Relaxed structures: AgNbO3/BiAl0.25Sc0.75O3 on SrTiO3(001)

Each layer is strained to the substrate's lattice, and an alloy is one ordered cell. In a superlattice, the layers' middles were held while the interfaces relaxed.

Bulk BiAl0.25Sc0.75O3, strained in its (001) plane, started from a⁻a⁻c⁻ tilts (BiAl0.25Sc0.75O3), relaxed in r2SCAN:
{"group": "P-1", "cell": {"a": 5.524, "b": 5.524, "c": 8.059, "alpha": 90.05, "beta": 90.05, "gamma": 90.0}, "sites": [["Al", "1a", 0, 0, 0], ["Bi", "2i", 0.0338, 0.5106, 0.7546], ["Bi", "2i", 0.461, 0.007, 0.2414], ["O", "2i", 0.0245, 0.9016, 0.2368], ["O", "2i", 0.1874, 0.3141, 0.447], ["O", "2i", 0.1943, 0.284, 0.0497], ["O", "2i", 0.286, 0.8141, 0.9549], ["O", "2i", 0.3094, 0.8124, 0.5543], ["O", "2i", 0.4778, 0.3988, 0.7521], ["Sc", "1b", 0, 0, 0.5], ["Sc", "1e", 0.5, 0.5, 0], ["Sc", "1h", 0.5, 0.5, 0.5]]}
